Relaxed structures from a DFT study of the intrinsic stacking fault on (111) in a random fcc Ag0.5Au0.5 alloy

They can include metastable forms and reference structures, such as a clean host or a free molecule. Learned potentials proposed many of the starting structures, and made any amorphous part.

The alloy (36 Ag and 36 Au atoms), relaxed in r2SCAN:
72
Lattice="8.725 -5.0374 0 0 10.0747 0 -1.4542 0.8396 14.2776" pbc="T T T"
Au 4.378 -0.851 1.208
Au 1.472 -0.838 1.191
Ag 7.267 -0.843 1.193
Ag 0.005 1.678 1.192
Ag 2.92 1.676 1.206
Ag 5.821 1.686 1.195
Au 1.436 4.191 1.207
Ag 4.358 4.193 1.2
Au 7.286 4.199 1.19
Ag -0.004 6.724 1.205
Au 2.897 6.698 1.202
Au 5.831 6.707 1.199
Au 4.374 -2.525 3.586
Ag 7.279 -2.516 3.591
Au 0.022 0.005 3.594
Au 2.93 0.01 3.59
Ag 5.827 0.004 3.571
Au 1.45 2.528 3.575
Ag 4.363 2.522 3.583
Au 7.271 2.512 3.578
Ag -0.017 5.038 3.58
Ag 2.896 5.034 3.581
Au 5.827 5.028 3.58
Ag 1.455 7.554 3.586
Ag 7.272 0.834 5.947
Au 4.369 5.895 5.944
Ag 7.279 -4.2 5.958
Au 2.925 -1.672 5.964
Ag 5.826 -1.67 5.957
Ag 1.466 0.841 5.951
Au 4.378 0.849 5.966
Ag -0.005 3.354 5.959
Au 2.89 3.368 5.963
Au 5.821 3.37 5.954
Au 1.435 5.871 5.96
Ag 0.009 8.384 5.962
Ag 5.816 -3.349 8.332
Au 1.474 -0.844 8.321
Ag 4.372 -0.825 8.341
Ag 7.263 -0.848 8.331
Au -0.016 1.676 8.31
Ag 2.904 1.689 8.336
Au 5.815 1.68 8.328
Ag 1.446 4.185 8.343
Au 4.356 4.228 8.338
Au 7.279 4.201 8.332
Au 0.006 6.687 8.332
Ag 2.921 6.719 8.324
Ag 4.374 -2.52 10.707
Ag 7.256 -2.517 10.714
Au 2.912 -0.009 10.706
Ag 5.805 -0.002 10.706
Au 1.433 2.523 10.696
Ag 4.349 2.522 10.691
Au 7.263 2.516 10.706
Au -0.011 5.026 10.707
Ag 2.915 5.036 10.704
Ag 5.815 5.043 10.709
Au 1.483 7.542 10.707
Au -0.012 10.075 10.717
Ag 5.809 -1.688 13.089
Au 4.336 0.83 13.086
Au 7.245 0.833 13.094
Au 1.432 0.856 13.093
Ag -0.01 3.379 13.095
Au 2.894 3.372 13.088
Au 5.805 3.353 13.078
Au 1.459 5.891 13.088
Ag 4.372 5.87 13.089
Ag 7.269 5.873 13.088
Ag -0.006 8.394 13.083
Ag 2.914 8.386 13.091

The alloy (36 Ag and 36 Au atoms), relaxed in r2SCAN:
72
Lattice="8.725 -5.0374 0 0 10.0747 0 0 -1.6791 14.278" pbc="T T T"
Au 7.287 -4.187 1.183
Au 2.886 -1.669 1.172
Au 5.807 -1.679 1.191
Ag 4.347 0.833 1.189
Ag 7.263 0.821 1.183
Ag 1.452 0.852 1.185
Ag 0.004 3.366 1.197
Au 2.92 3.363 1.192
Ag 5.826 3.35 1.193
Au 8.709 3.351 1.173
Ag 1.453 5.872 1.185
Au 4.369 5.876 1.184
Ag 8.722 -5.023 3.575
Au 4.369 -2.514 3.587
Ag 7.282 -2.505 3.574
Au 2.901 0.008 3.585
Ag 5.816 0.006 3.57
Ag 1.457 2.531 3.568
Ag 4.349 2.515 3.568
Au 7.267 2.519 3.568
Ag 2.907 5.037 3.579
Au 5.822 5.04 3.579
Au 0.002 5.053 3.581
Au 1.453 7.569 3.585
Ag 0.003 3.356 5.947
Ag 7.279 -4.186 5.957
Ag 2.916 -1.681 5.962
Au 5.829 -1.668 5.966
Ag 1.447 0.841 5.95
Au 4.342 0.849 5.963
Au 7.267 0.855 5.96
Au 2.894 3.356 5.967
Au 5.816 3.381 5.95
Ag 1.464 5.874 5.963
Au 4.373 5.888 5.965
Ag 0 8.401 5.961
Ag 8.721 -3.368 8.333
Ag 5.828 -3.348 8.341
Au 1.44 -0.837 8.309
Ag 4.36 -0.831 8.341
Au 7.271 -0.844 8.329
Ag 2.901 1.661 8.343
Au 5.811 1.705 8.344
Au 1.46 4.17 8.332
Ag 4.376 4.202 8.329
Ag 7.27 4.208 8.333
Au 0.006 6.719 8.327
Au 2.927 6.712 8.331
Ag 8.716 -5.038 10.714
Au 4.374 -2.535 10.708
Ag 7.27 -2.528 10.702
Au 2.891 -0.004 10.703
Ag 5.81 -0.007 10.698
Au 8.722 -0.006 10.702
Au 1.456 2.506 10.712
Ag 4.372 2.508 10.701
Ag 7.271 2.521 10.708
Au 2.94 5.015 10.713
Ag 5.831 5.035 10.712
Au 1.437 7.554 10.712
Ag 7.277 -4.204 13.09
Au 2.888 -1.676 13.077
Au 5.814 -1.708 13.082
Au 8.724 -1.694 13.083
Au 4.377 0.827 13.082
Au 7.262 0.826 13.071
Ag 1.459 0.851 13.091
Ag 5.825 3.348 13.075
Au 2.928 3.362 13.088
Ag 8.712 3.363 13.084
Ag 1.441 5.877 13.079
Ag 4.359 5.868 13.085

The alloy (36 Ag and 36 Au atoms), relaxed in r2SCAN:
72
Lattice="8.725 -5.0374 0 0 10.0747 0 1.4542 0.8396 14.2809" pbc="T T T"
Au 5.814 -1.674 1.191
Ag 8.727 -1.679 1.177
Ag 4.367 0.842 1.181
Ag 7.277 0.828 1.176
Ag 1.446 0.851 1.172
Au 2.915 3.361 1.192
Ag 5.827 3.358 1.179
Au 8.715 3.359 1.179
Ag 1.451 5.875 1.178
Au 4.353 5.881 1.179
Au 7.276 5.893 1.173
Au 2.885 8.411 1.156
Au 8.733 1.658 3.549
Ag 8.727 -3.352 3.567
Au 4.353 -0.819 3.567
Ag 7.263 -0.823 3.563
Au 2.899 1.693 3.562
Ag 5.814 1.69 3.564
Ag 1.449 4.19 3.564
Ag 4.367 4.199 3.565
Au 7.275 4.199 3.551
Ag 2.912 6.718 3.559
Au 5.813 6.726 3.561
Au 1.469 9.23 3.578
Ag 1.454 0.85 5.948
Ag 2.903 3.346 5.95
Ag 1.45 5.868 5.941
Au 4.326 5.866 5.948
Au 5.815 -1.66 5.957
Ag 8.716 -1.677 5.955
Ag 4.374 0.842 5.954
Au 7.291 0.848 5.957
Au 5.808 3.362 5.956
Au 8.735 3.38 5.953
Au 7.258 5.902 5.952
Ag 2.915 8.394 5.964
Ag 8.718 -3.351 8.331
Au 4.373 -0.844 8.341
Ag 7.274 -0.826 8.335
Au 2.891 1.677 8.318
Ag 5.819 1.687 8.337
Au 8.73 1.676 8.339
Ag 1.448 4.186 8.335
Ag 4.359 4.177 8.336
Au 2.918 6.681 8.329
Ag 5.821 6.718 8.333
Au 1.462 9.237 8.325
Au 7.271 4.223 8.355
Ag 7.284 -2.52 10.708
Au 2.892 -0.001 10.721
Au 5.83 -0.012 10.71
Ag 8.72 -0.01 10.701
Ag 1.445 2.52 10.713
Au 4.35 2.518 10.701
Ag 7.266 2.511 10.709
Au 2.912 5.023 10.712
Ag 5.826 5.026 10.706
Ag 8.727 5.04 10.713
Au 4.396 7.534 10.723
Au 1.457 7.551 10.702
Ag 5.814 -1.682 13.09
Ag 8.727 -1.688 13.087
Ag 1.44 0.847 13.089
Au 7.275 0.81 13.095
Au 4.347 0.852 13.078
Au 8.725 3.348 13.08
Ag 2.916 3.368 13.089
Au 5.835 3.351 13.089
Au 1.455 5.859 13.078
Au 4.379 5.881 13.097
Ag 7.278 5.87 13.074
Ag 2.893 8.4 13.084

The alloy (36 Ag and 36 Au atoms), relaxed in r2SCAN:
72
Lattice="8.725 -5.0374 0 0 10.0747 0 -1.4542 0.8396 14.2785" pbc="T T T"
Au 7.276 -4.19 1.173
Au 5.819 -1.689 1.193
Ag 4.364 0.836 1.185
Ag 7.271 0.823 1.177
Ag 1.451 0.855 1.169
Ag 0.003 3.359 1.179
Au 2.909 3.363 1.197
Ag 5.82 3.353 1.183
Ag 1.445 5.879 1.183
Au 4.347 5.876 1.182
Au -0.014 8.401 1.178
Au 2.887 8.407 1.168
Au 2.892 1.693 3.548
Au -0.007 6.707 3.543
Au 5.829 -3.365 3.551
Au 1.452 -0.829 3.569
Au 4.361 -0.836 3.552
Ag 7.271 -0.836 3.561
Ag 0.005 1.686 3.567
Ag 5.806 1.673 3.558
Ag 1.44 4.208 3.56
Ag 4.358 4.194 3.555
Au 7.272 4.192 3.559
Ag 2.899 6.722 3.563
Au 4.381 -2.514 5.944
Ag 7.282 -2.504 5.941
Ag 0.004 0 5.947
Ag 2.896 -0.004 5.93
Ag 1.446 2.534 5.939
Au 4.327 2.513 5.944
Au 7.265 2.512 5.929
Au 2.907 5.044 5.942
Au 5.827 5.039 5.922
Ag 0.005 5.055 5.931
Ag 1.454 7.553 5.945
Au 5.806 -0.003 5.955
Au 1.484 -0.838 8.32
Ag 4.37 -0.847 8.328
Ag 7.28 -0.838 8.328
Au 0.009 1.691 8.306
Ag 2.915 1.674 8.334
Au 5.817 1.677 8.341
Ag 1.451 4.197 8.328
Au 7.276 4.217 8.328
Au 0.012 6.716 8.322
Ag 2.917 6.717 8.323
Ag 5.82 6.713 8.33
Au 4.357 4.209 8.354
Ag 4.379 -2.524 10.71
Ag 7.266 -2.511 10.706
Au -0.015 0.009 10.724
Au 2.925 -0.021 10.711
Ag 5.815 -0.011 10.702
Au 1.447 2.522 10.704
Ag 4.358 2.505 10.712
Au 7.267 2.525 10.712
Au 0.004 5.036 10.707
Ag 2.919 5.027 10.708
Ag 5.818 5.043 10.716
Au 1.484 7.538 10.723
Ag 7.257 -4.185 13.09
Ag 5.82 -1.687 13.09
Au 1.439 0.847 13.08
Au 4.365 0.809 13.096
Au 7.272 0.826 13.079
Au 2.923 3.348 13.091
Ag 0.005 3.371 13.086
Au 5.813 3.351 13.083
Au 1.468 5.876 13.095
Ag 4.366 5.869 13.075
Ag -0.013 8.4 13.087
Ag 2.905 8.389 13.089

The alloy (36 Ag and 36 Au atoms), relaxed in r2SCAN:
72
Lattice="8.725 -5.0374 0 0 10.0747 0 0 -1.6791 14.2778" pbc="T T T"
Au 7.276 -4.187 1.183
Au 2.892 -1.664 1.169
Au 5.819 -1.684 1.195
Ag 4.368 0.838 1.187
Ag 7.277 0.831 1.177
Ag 1.451 0.859 1.174
Ag 0.004 3.36 1.173
Au 2.91 3.363 1.196
Ag 5.82 3.358 1.188
Au 8.712 3.372 1.185
Ag 1.444 5.882 1.186
Au 4.349 5.88 1.182
Au 2.898 1.694 3.548
Au 5.823 -3.361 3.558
Au 1.458 -0.833 3.571
Au 4.37 -0.83 3.562
Ag 7.278 -0.836 3.554
Ag 0.005 1.687 3.566
Ag 5.811 1.679 3.558
Au 8.721 1.668 3.552
Ag 1.439 4.199 3.559
Ag 4.352 4.202 3.559
Au 7.27 4.195 3.57
Ag 2.9 6.723 3.558
Au 4.373 -2.516 5.936
Ag 7.274 -2.517 5.935
Ag 0.007 -0.001 5.939
Ag 2.912 0.007 5.923
Au 5.819 -0.002 5.943
Ag 8.722 -0.01 5.927
Ag 1.446 2.517 5.938
Au 4.336 2.524 5.937
Au 7.27 2.515 5.926
Au 2.89 5.038 5.934
Au 5.817 5.05 5.931
Ag 1.457 7.543 5.932
Ag 7.278 -4.211 8.315
Au 2.915 -1.674 8.289
Ag 5.815 -1.692 8.325
Ag 8.717 -1.697 8.313
Au 1.45 0.847 8.302
Ag 4.362 0.847 8.324
Au 7.26 0.808 8.315
Ag 2.915 3.359 8.323
Au 5.822 3.359 8.324
Au 1.457 5.851 8.314
Ag 4.367 5.875 8.32
Au 0.004 8.384 8.313
Au 4.387 -2.524 10.694
Ag 7.27 -2.534 10.701
Ag 0 -0.002 10.713
Au 2.929 0.007 10.694
Ag 5.829 -0.003 10.713
Au 8.716 0.006 10.695
Au 1.451 2.507 10.699
Ag 4.365 2.526 10.706
Ag 7.274 2.527 10.701
Au 2.908 5.027 10.723
Ag 5.813 5.036 10.699
Au 1.455 7.571 10.721
Ag 7.272 -4.209 13.088
Au 2.901 -1.666 13.085
Au 5.826 -1.706 13.101
Ag 1.466 0.848 13.084
Au 4.381 0.84 13.091
Au 7.27 0.842 13.083
Au 0.004 3.347 13.077
Au 2.918 3.365 13.104
Ag 5.822 3.356 13.072
Ag 8.713 3.372 13.092
Ag 1.439 5.89 13.096
Ag 4.36 5.877 13.082

The alloy (36 Ag and 36 Au atoms), relaxed in r2SCAN:
72
Lattice="8.725 -5.0374 0 0 10.0747 0 1.4542 0.8396 14.2783" pbc="T T T"
Au 5.817 -1.677 1.19
Ag 8.728 -1.683 1.178
Ag 1.451 0.847 1.174
Ag 4.369 0.835 1.19
Ag 7.28 0.835 1.182
Au 2.908 3.352 1.205
Ag 5.823 3.361 1.189
Au 8.71 3.363 1.179
Ag 1.445 5.874 1.187
Au 4.343 5.879 1.184
Au 7.27 5.892 1.175
Au 2.89 8.404 1.179
Ag 8.73 -3.35 3.567
Au 4.374 -0.828 3.564
Ag 7.279 -0.833 3.556
Au 2.902 1.69 3.554
Ag 5.813 1.681 3.561
Au 8.723 1.674 3.554
Ag 1.439 4.201 3.564
Ag 4.354 4.202 3.558
Au 7.276 4.202 3.562
Ag 2.902 6.722 3.564
Au 5.824 6.719 3.558
Au 1.458 9.247 3.57
Ag 7.276 -2.511 5.936
Ag 2.915 0.003 5.926
Au 5.828 0.009 5.947
Ag 8.726 -0.004 5.927
Ag 1.449 2.516 5.937
Au 4.343 2.531 5.939
Au 7.269 2.531 5.926
Au 2.891 5.037 5.938
Ag 8.726 5.039 5.94
Au 5.815 5.06 5.926
Ag 1.458 7.547 5.938
Au 4.377 7.567 5.94
Ag 5.824 -1.665 8.323
Ag 8.719 -1.69 8.305
Au 1.437 0.836 8.287
Ag 4.357 0.85 8.314
Au 7.27 0.834 8.303
Ag 2.908 3.34 8.322
Au 5.815 3.383 8.314
Au 8.727 3.354 8.302
Au 1.467 5.84 8.311
Ag 4.377 5.881 8.307
Ag 7.267 5.887 8.324
Au 2.919 8.391 8.293
Ag 8.721 -3.352 10.698
Au 4.353 -0.836 10.691
Ag 7.263 -0.842 10.69
Au 8.726 1.65 10.68
Au 2.889 1.677 10.7
Ag 5.815 1.676 10.683
Au 1.464 4.174 10.698
Ag 4.39 4.192 10.682
Ag 7.278 4.191 10.693
Au 2.948 6.7 10.693
Ag 5.826 6.732 10.702
Au 1.438 9.23 10.694
Ag 5.809 -1.668 13.079
Ag 8.715 -1.687 13.082
Ag 1.438 0.834 13.093
Au 4.365 0.841 13.075
Au 7.286 0.834 13.091
Ag 2.918 3.344 13.081
Au 5.824 3.356 13.083
Au 8.727 3.358 13.076
Au 1.467 5.854 13.086
Au 4.363 5.863 13.088
Ag 7.256 5.878 13.067
Ag 2.903 8.393 13.09
